Relaxed surfaces of MnFe2Co3 (P-3m1)

Miller indices refer to the conventional cell with roughly a = 4.0 Å, c = 4.9 Å. A slab's termination, or an adsorbate's site, needn't be the most stable one. Unless it was free, the lattice is the bulk crystal's, which may come from another functional.

A (11-20) slab (18 Co, 12 Fe and 6 Mn atoms, net moment 86.4 μB), relaxed in r2SCAN:
36
Lattice="4.9262 0 0 0 6.9653 0 0 0 24.3335" pbc="T T F"
Mn 0 0 7.073
Co 2.463 0 7.185
Fe 3.281 2.323 7.219
Co 0.855 2.36 7.152
Fe 1.645 4.642 7.219
Co 4.071 4.605 7.152
Fe 1.62 1.156 9.13
Co 4.083 1.156 9.149
Mn 0 3.483 9.142
Co 0.843 5.81 9.149
Fe 3.306 5.809 9.13
Co 2.463 3.483 9.164
Mn 0 0 11.167
Co 2.463 0 11.158
Co 0.85 2.323 11.16
Fe 3.299 2.317 11.167
Fe 1.627 4.648 11.167
Co 4.076 4.642 11.16
Fe 1.627 1.165 13.166
Co 4.076 1.16 13.174
Mn 0 3.483 13.166
Co 2.463 3.483 13.176
Co 0.85 5.806 13.174
Fe 3.299 5.8 13.166
Mn 0 0 15.191
Co 2.463 0 15.169
Co 0.843 2.327 15.184
Fe 3.306 2.327 15.203
Fe 1.62 4.639 15.203
Co 4.083 4.638 15.184
Fe 1.645 1.16 17.114
Co 2.463 3.483 17.148
Fe 3.281 5.806 17.114
Co 4.071 1.122 17.181
Co 0.855 5.843 17.181
Mn 0 3.483 17.261

A (10-12) slab (18 Co, 12 Fe and 6 Mn atoms, net moment 86.3 μB), relaxed in r2SCAN:
36
Lattice="4.0214 0 0 0 8.5312 0 0 0 24.3813" pbc="T T F"
Mn 0 2.854 7.081
Co 2.011 1.368 7.168
Co 2.011 4.344 7.211
Fe 0 5.704 7.238
Co 2.011 7.096 7.18
Fe 0 8.519 7.26
Fe 2.011 2.838 9.117
Mn 2.011 0.003 9.172
Co 0 1.449 9.19
Co 0 4.26 9.167
Fe 2.011 5.694 9.183
Co 0 7.096 9.173
Fe 0 0 11.184
Co 2.011 1.428 11.18
Fe 0 2.856 11.195
Co 2.011 4.249 11.157
Mn 0 5.682 11.194
Co 2.011 7.127 11.211
Fe 2.011 0.004 13.197
Co 0 1.408 13.17
Mn 2.011 2.853 13.187
Co 0 4.286 13.225
Fe 2.011 5.679 13.187
Co 0 7.107 13.201
Mn 0 0 15.21
Co 2.011 1.439 15.209
Fe 0 2.841 15.198
Co 2.011 4.275 15.215
Co 2.011 7.086 15.191
Fe 0 5.696 15.264
Fe 2.011 0.016 17.121
Fe 2.011 2.831 17.143
Co 0 1.438 17.201
Co 0 4.191 17.17
Co 0 7.167 17.213
Mn 2.011 5.681 17.3

A (01-11) slab (12 Co, 8 Fe and 4 Mn atoms, net moment 59.8 μB), relaxed in r2SCAN with the first 12 atoms held:
24
Lattice="4.0214 0 0 -2.0107 6.0329 0 0 0 24.2573" pbc="T T F"
Fe 0 0.01 9.984
Mn 2.011 2.01 9.992
Fe 0 4.01 9.999
Co 0 1.987 11.43
Co 2.011 4.044 11.397
Co 0 6.032 11.413
Fe 2.011 2.021 12.827
Mn 0 4.021 12.835
Fe 2.011 6.021 12.843
Co 2.011 0.022 14.241
Co 0 2.01 14.257
Co 2.011 3.997 14.274
Mn 0 0.003 6.988
Fe 2.011 2.027 7.219
Fe 0 4.004 7.213
Co 0 2.021 8.498
Co 2.011 4.03 8.511
Co 0 6.013 8.51
Fe 2.011 1.954 15.687
Fe 0 4.078 15.676
Mn 2.011 6.031 15.747
Co 0 2.242 17.064
Co 2.011 3.789 17.073
Co 0 6.03 17.088

A (21-30) slab (24 Co, 16 Fe and 8 Mn atoms, net moment 116.1 μB), relaxed in r2SCAN with the first 20 atoms held:
48
Lattice="4.9262 0 0 0 10.6396 0 0 0 24.3717" pbc="T T F"
Fe 1.629 5.32 10.211
Co 4.077 5.32 10.211
Co 0.849 3.04 10.65
Fe 3.298 3.04 10.65
Mn 0 0.76 11.089
Co 2.463 0.76 11.089
Fe 1.629 9.12 11.528
Co 4.077 9.12 11.528
Co 0.849 6.84 11.966
Fe 3.298 6.84 11.966
Mn 0 4.56 12.405
Co 2.463 4.56 12.405
Fe 1.629 2.28 12.844
Co 4.077 2.28 12.844
Co 0.849 0 13.283
Fe 3.298 0 13.283
Mn 0 8.36 13.722
Co 2.463 8.36 13.722
Fe 1.629 6.08 14.16
Co 4.077 6.08 14.16
Mn 0.05 0.038 7.141
Co 2.503 10.599 7.247
Co 4.093 8.357 7.605
Fe 1.639 8.382 7.662
Co 0.858 6.123 8.031
Fe 3.286 6.104 8.093
Mn 0.024 3.777 8.378
Co 2.498 3.823 8.513
Fe 1.633 1.52 8.929
Co 4.057 1.522 8.9
Co 0.849 9.886 9.347
Fe 3.317 9.887 9.324
Mn 0.002 7.598 9.768
Co 2.465 7.607 9.79
Co 0.843 3.802 14.598
Fe 3.303 3.81 14.613
Co 2.459 1.51 15.021
Mn 4.918 1.51 15.035
Fe 1.632 9.869 15.47
Co 4.097 9.854 15.516
Co 0.822 7.629 15.889
Fe 3.268 7.599 15.86
Co 2.459 5.3 16.304
Mn 4.925 5.328 16.417
Fe 1.625 3.013 16.721
Co 4.063 2.986 16.765
Co 0.813 0.776 17.149
Fe 3.226 0.771 17.114

A (21-32) slab (27 Co, 18 Fe and 9 Mn atoms, net moment 133.5 μB), relaxed in r2SCAN:
54
Lattice="6.3592 0 0 -1.2731 9.3452 0 0 0 23.5942" pbc="T T F"
Mn 2.604 2.114 7.106
Co 0.587 0.621 7.224
Co 4.539 3.688 7.196
Fe 3.831 8.348 7.237
Fe 0.087 5.241 7.269
Co 2.006 6.72 7.268
Mn -0.001 7.795 8.236
Fe 5.073 1.584 8.345
Co 0.632 3.121 8.284
Fe 2.564 4.653 8.32
Co 4.422 6.231 8.265
Co 1.935 9.329 8.27
Fe 1.284 1.031 9.441
Co 3.151 2.602 9.477
Mn 5.09 4.157 9.463
Co 0.659 5.712 9.466
Fe 2.532 7.278 9.485
Co 4.452 8.819 9.464
Mn 3.809 0.513 10.629
Co 5.745 2.062 10.623
Fe 1.259 3.635 10.645
Co 3.179 5.192 10.635
Fe 5.094 6.746 10.621
Co 0.604 8.316 10.632
Fe 6.353 0.009 11.81
Co 1.907 1.558 11.797
Fe 3.82 3.107 11.785
Co 5.697 4.685 11.806
Mn 1.27 6.231 11.797
Co 3.202 7.776 11.788
Fe 1.281 8.826 12.949
Co 4.427 1.054 12.971
Mn 0.004 2.603 12.965
Co 1.936 4.145 12.962
Fe 3.805 5.715 12.973
Co -0.639 7.27 12.959
Co 0.662 0.514 14.117
Co 4.447 3.643 14.13
Fe 0.008 5.183 14.11
Co 1.881 6.749 14.129
Mn 3.809 8.305 14.131
Fe 2.529 2.085 14.153
Fe 5.099 1.533 15.25
Co 0.605 3.132 15.324
Co 4.477 6.23 15.33
Fe -0.024 7.808 15.274
Co 1.908 9.34 15.31
Mn 2.54 4.666 15.358
Co 0.534 5.741 16.326
Fe 2.453 7.22 16.325
Co 3.226 2.495 16.37
Fe 5.068 4.113 16.357
Co 4.36 8.774 16.398
Mn 1.209 1.002 16.489

A (22-41) slab (33 Co, 22 Fe and 11 Mn atoms, net moment 160.4 μB), relaxed in r2SCAN with the first 26 atoms held:
66
Lattice="6.9653 0 0 3.4826 10.0554 0 0 0 24.9456" pbc="T T F"
Fe 5.804 6.02 10.421
Co 3.483 6.838 10.588
Fe 8.126 7.656 10.755
Co 5.804 8.419 10.91
Mn 3.483 9.251 11.08
Co 4.644 0.028 11.25
Fe 2.322 0.792 11.406
Co 6.965 1.609 11.573
Fe 4.644 2.427 11.74
Co 2.322 3.19 11.895
Mn 6.965 4.023 12.065
Co 4.644 4.855 12.235
Fe 2.322 5.618 12.391
Co 6.965 6.436 12.558
Fe 4.644 7.254 12.725
Co 9.287 8.017 12.88
Mn 6.965 8.849 13.05
Co 4.644 9.682 13.22
Fe 5.804 0.389 13.376
Co 3.483 1.207 13.543
Fe 1.161 2.025 13.71
Co 5.804 2.788 13.865
Mn 3.483 3.621 14.035
Co 8.126 4.453 14.205
Fe 5.804 5.216 14.361
Co 3.483 6.034 14.528
Mn 3.611 9.968 7.128
Co 4.72 0.922 7.335
Fe 2.314 1.646 7.566
Co 6.991 2.344 7.687
Fe 4.646 3.225 7.891
Co 2.364 3.987 7.978
Mn 6.962 4.822 8.052
Co 4.62 5.658 8.307
Fe 2.328 6.436 8.498
Co 6.988 7.203 8.669
Fe 4.653 8.04 8.844
Co 9.302 8.8 8.924
Mn 6.976 9.638 9.056
Co 1.176 0.414 9.289
Fe 5.81 1.17 9.412
Co 3.485 2.003 9.618
Fe 1.155 2.84 9.765
Co 5.808 3.6 9.929
Mn 3.48 4.43 10.09
Co 8.122 5.255 10.256
Fe 8.119 6.855 14.726
Co 5.808 7.624 14.86
Mn 3.48 8.445 15.022
Co 8.117 9.273 15.188
Fe 5.806 10.046 15.363
Co 6.959 0.819 15.499
Fe 4.619 1.644 15.653
Co 2.331 2.406 15.876
Mn 6.959 3.236 16.031
Co 4.633 4.03 16.193
Fe 2.322 4.829 16.283
Co 6.948 5.662 16.469
Fe 4.634 6.455 16.596
Co 9.325 7.207 16.807
Mn 6.959 8.068 17.077
Co 4.593 8.915 17.135
Fe 9.276 9.684 17.223
Co 3.467 0.486 17.392
Fe 1.064 1.21 17.552
Co 5.634 1.973 17.687

A (22-41) slab (33 Co, 22 Fe and 11 Mn atoms, net moment 160.4 μB), relaxed in r2SCAN with the first 26 atoms held:
66
Lattice="6.9653 0 0 3.4826 10.0554 0 0 0 24.9486" pbc="T T F"
Co 5.804 8.419 10.418
Mn 3.483 9.251 10.588
Co 4.644 0.028 10.758
Fe 2.322 0.792 10.913
Co 6.965 1.609 11.08
Fe 4.644 2.427 11.247
Co 2.322 3.19 11.403
Mn 6.965 4.023 11.573
Co 4.644 4.855 11.743
Fe 2.322 5.618 11.898
Co 6.965 6.436 12.065
Fe 4.644 7.254 12.232
Co 9.287 8.017 12.388
Mn 6.965 8.849 12.558
Co 4.644 9.682 12.728
Fe 5.804 0.389 12.883
Co 3.483 1.207 13.05
Fe 1.161 2.025 13.217
Co 5.804 2.788 13.373
Mn 3.483 3.621 13.543
Co 8.126 4.453 13.713
Fe 5.804 5.216 13.868
Co 3.483 6.034 14.035
Fe 8.126 6.852 14.202
Co 5.804 7.615 14.358
Mn 3.483 8.447 14.528
Co 7.101 2.328 7.308
Fe 4.727 3.184 7.443
Co 2.346 3.948 7.528
Mn 6.972 4.803 7.565
Co 4.622 5.631 7.829
Fe 2.323 6.381 8.022
Co 6.968 7.207 8.176
Fe 4.661 8.021 8.359
Co 9.341 8.792 8.439
Mn 6.972 9.671 8.538
Co 1.107 0.43 8.769
Fe 5.815 1.186 8.987
Co 3.493 2.02 9.119
Fe 1.188 2.827 9.287
Co 5.82 3.592 9.441
Mn 3.488 4.418 9.601
Co 8.125 5.252 9.779
Fe 5.813 6.015 9.913
Co 3.484 6.833 10.098
Fe 8.128 7.67 10.236
Co 8.114 9.266 14.703
Fe 5.803 10.032 14.88
Co 6.959 0.804 15.005
Fe 4.63 1.62 15.194
Co 2.328 2.404 15.348
Mn 6.961 3.222 15.497
Co 4.625 4.058 15.685
Fe 2.311 4.83 15.839
Co 6.968 5.621 16.008
Fe 4.622 6.444 16.123
Co 9.297 7.225 16.304
Mn 6.947 8.025 16.589
Co 4.589 8.898 16.669
Fe 9.273 9.665 16.753
Co 3.474 0.445 16.951
Fe 1.153 1.238 17.079
Co 5.821 2.011 17.26
Mn 3.485 2.847 17.552
Co 8.029 3.602 17.591
Fe 5.775 4.401 17.657

A (31-40) slab (33 Co, 22 Fe and 11 Mn atoms, net moment 160.3 μB), relaxed in r2SCAN:
66
Lattice="4.9262 0 0 0 14.4993 0 0 0 24.583" pbc="T T F"
Co 4.111 12.262 7.231
Fe 1.702 12.274 7.266
Mn 0.055 3.931 7.449
Co 2.511 3.876 7.561
Co 0.86 10.102 7.805
Fe 3.296 10.075 7.853
Co 4.12 1.664 8.119
Fe 1.654 1.677 8.159
Mn 0.021 7.779 8.328
Co 2.496 7.832 8.457
Co 0.827 13.963 8.71
Fe 3.294 13.955 8.759
Fe 1.635 5.575 9.1
Co 4.059 5.575 9.061
Mn 0.009 11.722 9.404
Co 2.469 11.726 9.421
Co 0.852 3.344 9.715
Fe 3.319 3.346 9.696
Fe 1.627 9.469 10.018
Co 4.09 9.477 10.033
Co 2.461 1.114 10.363
Mn 4.922 1.113 10.353
Co 0.839 7.254 10.659
Fe 3.302 7.255 10.651
Fe 1.621 13.392 11.011
Co 4.071 13.388 11.011
Co 2.458 5.017 11.324
Mn 4.916 5.024 11.318
Fe 3.306 11.142 11.67
Co 0.858 11.154 11.655
Fe 1.631 2.788 11.965
Co 4.08 2.786 11.971
Mn 0 8.923 12.292
Co 2.463 8.923 12.292
Co 0.846 0.56 12.612
Fe 3.295 0.558 12.618
Fe 1.621 6.703 12.913
Co 4.068 6.691 12.928
Mn 0.01 12.821 13.266
Co 2.468 12.828 13.259
Co 0.855 4.457 13.572
Fe 3.305 4.453 13.572
Fe 1.625 10.591 13.932
Co 4.088 10.591 13.924
Mn 0.004 2.233 14.23
Co 2.465 2.232 14.22
Co 0.837 8.369 14.55
Fe 3.299 8.377 14.565
Fe 1.607 0 14.887
Co 4.074 0.002 14.868
Co 2.457 6.119 15.162
Mn 4.917 6.123 15.179
Co 0.867 12.27 15.522
Fe 3.291 12.27 15.483
Fe 1.632 3.891 15.824
Co 4.099 3.882 15.873
Co 2.431 10.013 16.126
Mn 4.905 10.066 16.255
Fe 3.272 1.669 16.424
Co 0.806 1.682 16.464
Fe 1.63 7.77 16.73
Co 4.066 7.743 16.778
Co 2.415 13.97 17.022
Mn 4.871 13.914 17.134
Fe 3.225 5.571 17.317
Co 0.815 5.583 17.352

A (11-24) slab (30 Co, 20 Fe and 10 Mn atoms, net moment 146.4 μB), relaxed in r2SCAN:
60
Lattice="6.9653 0 0 0 9.4315 0 0 0 24.409" pbc="T T F"
Fe 1.137 0.007 7.269
Co 1.269 4.952 7.298
Mn 0.068 2.631 7.392
Co 0.008 7.268 7.555
Co 5.88 0.42 7.837
Fe 5.855 5.145 7.898
Co 4.682 3.09 8.234
Fe 4.665 7.704 8.232
Mn 3.478 0.891 8.434
Co 3.487 5.538 8.502
Co 2.332 8.122 8.832
Fe 2.323 3.439 8.883
Co 1.162 1.308 9.236
Fe 1.18 6.038 9.28
Co 0.014 3.857 9.579
Mn 0.004 8.571 9.588
Fe 5.796 1.719 9.88
Co 5.798 6.424 9.924
Fe 4.639 4.295 10.287
Co 4.635 9.022 10.28
Co 3.48 2.134 10.607
Mn 3.477 6.854 10.62
Co 2.323 4.695 10.966
Fe 2.327 9.419 10.953
Fe 1.157 2.573 11.344
Co 1.159 7.312 11.38
Co 0.001 0.434 11.681
Mn 6.961 5.15 11.689
Co 5.808 2.985 12
Fe 5.798 7.718 12.034
Fe 4.65 0.859 12.375
Co 4.64 5.592 12.409
Mn 3.487 3.427 12.72
Co 3.481 8.144 12.728
Co 2.324 1.265 13.029
Fe 2.325 6.004 13.065
Co 1.16 3.883 13.443
Fe 1.156 8.59 13.456
Mn 0.006 1.723 13.789
Co 0.002 6.444 13.802
Fe 5.809 4.283 14.122
Co 5.812 8.987 14.129
Co 4.65 2.153 14.485
Fe 4.651 6.858 14.529
Mn 3.479 0.007 14.821
Co 3.468 4.721 14.83
Fe 2.302 2.54 15.129
Co 2.321 7.27 15.173
Fe 1.16 5.138 15.526
Co 1.15 0.455 15.577
Co 6.961 3.039 15.907
Mn 0.005 7.686 15.975
Fe 5.783 0.874 16.177
Co 5.766 5.487 16.175
Fe 4.593 3.432 16.511
Co 4.567 8.158 16.572
Co 3.474 1.31 16.854
Mn 3.415 5.947 17.017
Co 2.214 3.625 17.111
Fe 2.345 8.57 17.14

A (21-30) slab (24 Co, 16 Fe and 8 Mn atoms, net moment 116.1 μB), relaxed in r2SCAN:
48
Lattice="4.9262 0 0 0 10.6396 0 0 0 24.3717" pbc="T T F"
Co 0.901 9.855 7.222
Fe 3.342 9.848 7.259
Mn 0.009 7.579 7.516
Co 2.469 7.611 7.65
Co 4.067 5.289 8.035
Fe 1.638 5.341 8.093
Fe 3.292 3.039 8.501
Co 0.871 3.079 8.451
Mn 0.007 0.781 8.874
Co 2.465 0.775 8.878
Fe 1.628 9.119 9.332
Co 4.094 9.117 9.338
Co 0.844 6.844 9.777
Fe 3.31 6.837 9.761
Co 2.464 4.557 10.217
Mn 4.925 4.558 10.199
Fe 1.619 2.279 10.631
Co 4.072 2.282 10.645
Co 0.844 0.004 11.085
Fe 3.292 0.001 11.084
Mn 0.004 8.359 11.541
Co 2.467 8.36 11.533
Fe 1.628 6.084 11.963
Co 4.077 6.078 11.971
Co 0.849 3.802 12.401
Fe 3.298 3.796 12.409
Co 2.459 1.52 12.838
Mn 4.922 1.521 12.831
Fe 1.635 9.879 13.287
Co 4.082 9.875 13.287
Co 0.854 7.598 13.727
Fe 3.307 7.6 13.74
Mn 0.002 5.322 14.173
Co 2.462 5.322 14.155
Fe 1.616 3.043 14.611
Co 4.082 3.036 14.594
Co 0.832 0.762 15.034
Fe 3.299 0.761 15.039
Co 2.462 9.105 15.494
Mn 4.92 9.099 15.498
Fe 1.634 6.841 15.871
Co 4.055 6.801 15.921
Fe 3.288 4.539 16.279
Co 0.86 4.591 16.337
Co 2.457 2.268 16.721
Mn 4.918 2.3 16.856
Fe 1.585 0.031 17.113
Co 4.026 0.025 17.15

A (12-31) slab (24 Co, 16 Fe and 8 Mn atoms, net moment 118.8 μB), relaxed in r2SCAN with the first 18 atoms held:
48
Lattice="6.3592 0 0 -0.0016 8.5312 0 0 0 23.8285" pbc="T T F"
Co 5.723 1.422 10.323
Co 5.744 4.249 10.315
Co 5.7 7.126 10.33
Fe 3.805 0.008 10.962
Mn 3.815 2.844 10.959
Fe 3.824 5.68 10.955
Co 1.885 1.439 11.602
Co 1.907 4.266 11.594
Co 1.928 7.093 11.587
Fe 6.348 2.852 12.234
Mn -0.002 5.688 12.23
Fe 0.008 8.524 12.227
Co 4.473 1.406 12.859
Co 4.428 4.282 12.873
Co 4.45 7.11 12.866
Mn 2.543 0 13.502
Fe 2.553 2.836 13.498
Fe 2.532 5.696 13.505
Mn 2.618 2.839 7.058
Fe 2.494 5.682 7.241
Fe 2.529 0.005 7.252
Co 0.662 1.419 7.813
Co 0.719 4.248 7.824
Co 0.722 7.134 7.786
Mn 5.093 5.683 8.325
Fe 5.111 0.017 8.435
Fe 5.109 2.84 8.448
Co 3.223 1.413 9.024
Co 3.18 4.273 9.042
Co 3.196 7.113 9.047
Mn 1.277 0.001 9.699
Fe 1.294 2.836 9.673
Fe 1.256 5.694 9.695
Co 0.639 1.425 14.127
Co 0.645 4.254 14.149
Co 0.609 7.121 14.157
Fe 5.082 5.689 14.732
Fe 5.06 0.028 14.756
Mn 5.065 2.827 14.782
Co 3.131 1.393 15.442
Co 3.18 4.281 15.411
Co 3.222 7.126 15.451
Fe 1.215 2.824 15.987
Fe 1.23 8.529 15.98
Mn 1.223 5.699 16.154
Co 5.761 1.348 16.598
Co 5.425 4.36 16.597
Co 5.422 7.118 16.565

A (10-13) slab (21 Co, 14 Fe and 7 Mn atoms, net moment 101.8 μB), relaxed in r2SCAN with the first 16 atoms held:
42
Lattice="4.0214 0 0 2.0107 11.551 0 0 0 24.4034" pbc="T T F"
Co 4.021 6.663 10.384
Fe 2.011 8.045 10.593
Co 4.021 9.451 10.853
Fe 2.011 10.857 11.113
Co 2.011 0.689 11.322
Mn 4.021 2.101 11.596
Co 2.011 3.513 11.869
Fe 4.021 4.895 12.079
Co 2.011 6.301 12.338
Fe 4.021 7.707 12.598
Co 2.011 9.09 12.808
Mn 4.021 10.502 13.081
Co 4.021 0.363 13.354
Fe 2.011 1.745 13.564
Co 4.021 3.151 13.824
Fe 2.011 4.557 14.083
Mn 2.011 11.45 7.18
Co 2.011 1.47 7.478
Fe 4.021 2.788 7.709
Co 2.011 4.182 7.902
Fe 4.021 5.589 8.226
Co 2.011 6.973 8.397
Mn 4.021 8.477 8.501
Co 2.011 9.817 8.996
Fe 4.021 11.169 9.08
Co 4.021 1.04 9.363
Fe 2.011 2.449 9.631
Co 4.021 3.837 9.85
Mn 2.011 5.252 10.108
Co 4.021 5.931 14.294
Mn 2.011 7.352 14.563
Co 4.021 8.774 14.827
Fe 2.011 10.161 15.058
Co 2.011 0.024 15.373
Fe 4.021 1.399 15.485
Co 2.011 2.733 15.733
Mn 4.021 4.168 16.116
Co 2.011 5.654 16.289
Fe 4.021 7.024 16.454
Co 2.011 8.43 16.765
Fe 4.021 9.793 16.956
Co 2.011 11.194 17.15

A (20-23) slab (27 Co, 18 Fe and 9 Mn atoms, net moment 130.5 μB), relaxed in r2SCAN with the first 20 atoms held:
54
Lattice="4.0214 0 0 2.0107 14.3606 0 0 0 24.8535" pbc="T T F"
Co 2.011 4.807 10.546
Mn 4.021 3.38 10.724
Co 2.011 1.952 10.902
Fe 4.021 0.573 11.132
Co 4.021 13.517 11.321
Fe 2.011 12.1 11.511
Co 4.021 10.721 11.74
Mn 2.011 9.293 11.919
Co 4.021 7.866 12.097
Fe 2.011 6.487 12.327
Co 4.021 5.07 12.516
Fe 2.011 3.652 12.705
Co 4.021 2.273 12.935
Mn 2.011 0.846 13.113
Co 2.011 13.779 13.292
Fe 4.021 12.4 13.521
Co 2.011 10.983 13.711
Fe 4.021 9.566 13.9
Co 2.011 8.187 14.13
Mn 4.021 6.759 14.308
Mn 4.021 0.08 7.145
Co 4.021 12.88 7.367
Fe 2.011 11.561 7.634
Co 4.021 10.128 7.761
Fe 2.011 8.752 8.01
Co 4.021 7.4 8.171
Mn 2.011 5.894 8.26
Co 4.021 4.432 8.555
Fe 2.011 3.056 8.783
Co 4.021 1.696 8.989
Fe 2.011 0.306 9.063
Co 2.011 13.271 9.341
Mn 4.021 11.835 9.531
Co 2.011 10.405 9.724
Fe 4.021 9.014 9.937
Co 2.011 7.591 10.122
Fe 4.021 6.172 10.274
Co 2.011 5.328 14.498
Fe 4.021 3.964 14.759
Co 2.011 2.544 14.911
Fe 4.021 1.123 15.091
Co 4.021 14.086 15.312
Mn 2.011 12.657 15.515
Co 4.021 11.208 15.744
Fe 2.011 9.865 15.845
Co 4.021 8.486 16.091
Fe 2.011 7.057 16.212
Co 4.021 5.689 16.482
Mn 2.011 4.231 16.782
Co 4.021 2.732 16.854
Fe 2.011 1.389 17.025
Co 4.021 0.009 17.267
Fe 4.021 12.963 17.382
Co 2.011 11.543 17.603

A (11-23) slab (24 Co, 16 Fe and 8 Mn atoms, net moment 118.9 μB), relaxed in r2SCAN with the first 18 atoms held:
48
Lattice="6.9653 0 0 3.4826 7.788 0 0 0 23.8512" pbc="T T F"
Co 5.804 1.021 10.308
Co 3.483 6.231 10.33
Co 4.644 3.653 10.352
Mn 3.483 1.559 10.966
Fe 2.322 4.146 10.955
Fe 8.126 6.759 10.976
Co 1.161 2.096 11.624
Co 6.965 4.674 11.602
Co 5.804 7.252 11.58
Mn 0 0.001 12.238
Fe 5.804 2.589 12.227
Fe 4.644 5.202 12.248
Co 4.644 0.539 12.896
Co 3.483 3.117 12.874
Co 9.287 5.695 12.852
Fe 2.322 1.031 13.499
Fe 8.126 3.644 13.52
Mn 6.965 6.232 13.51
Mn 7.009 6.252 7.057
Fe 2.315 1.043 7.244
Fe 8.089 3.616 7.261
Co 7.014 1.555 7.813
Co 5.891 4.134 7.799
Co 4.698 6.86 7.839
Mn 3.492 4.686 8.323
Fe 9.299 7.274 8.448
Fe 4.669 2.078 8.454
Co 3.508 0.004 9.037
Co 2.341 2.586 9.037
Co 8.137 5.223 9.059
Fe 1.169 0.53 9.722
Mn 6.971 3.117 9.706
Fe 5.803 5.704 9.657
Co 5.8 4.136 14.146
Co 6.971 1.562 14.164
Co 4.645 6.766 14.164
Fe 4.651 2.07 14.744
Mn 3.451 4.669 14.791
Fe 9.269 7.256 14.751
Co 2.37 2.51 15.415
Co 3.472 0.021 15.486
Co 8.102 5.278 15.46
Fe 1.117 0.488 16.011
Fe 5.718 5.709 15.997
Mn 6.954 3.108 16.152
Co 5.525 0.909 16.574
Co 4.42 3.417 16.605
Co 3.437 6.303 16.608

A (10-10) slab (9 Co, 6 Fe and 3 Mn atoms, net moment 44.6 μB), relaxed in r2SCAN with the first 6 atoms held:
18
Lattice="4.0214 0 0 0 4.9262 0 0 0 23.567" pbc="T T F"
Mn 2.011 0 10.623
Co 2.011 2.463 10.623
Fe 0 1.629 11.784
Co 0 4.077 11.784
Co 2.011 0.849 12.944
Fe 2.011 3.298 12.944
Mn 0 0.078 7.11
Co 0 2.538 7.23
Fe 2.011 1.642 8.328
Co 2.011 4.072 8.273
Fe 0 3.317 9.445
Co 0 0.852 9.456
Co 0 2.462 14.108
Mn 0 4.923 14.114
Fe 2.011 1.627 15.286
Co 2.011 4.086 15.331
Fe 0 3.204 16.329
Co 0 0.79 16.362
